Relaxed surfaces of MgBi2S4 (C2/m)

Miller indices refer to the conventional cell with roughly a = 12.8 Å, b = 3.9 Å, c = 7.2 Å, beta = 100.8°. A slab's termination, or an adsorbate's site, needn't be the most stable one. Unless it was free, the lattice is the bulk crystal's, which may come from another functional.

A (001) slab (4 Bi, 2 Mg and 8 S atoms), relaxed in r2SCAN:
14
Lattice="3.9299 0 0 -1.9649 6.3599 0 0 0 26.6636" pbc="T T F"
S 1.966 5.482 7.189
Bi 0.001 3.81 7.788
S 1.965 1.747 9.038
Mg 0 0.086 9.562
S 0 4.732 10.169
Bi 1.965 2.718 11.443
S 0 0.996 12.002
S 1.965 3.1 14.662
Bi 0 1.377 15.221
S 0 5.724 16.494
Mg 1.965 4.009 17.102
S 0 2.348 17.626
Bi 1.964 0.285 18.875
S 1.964 4.973 19.474
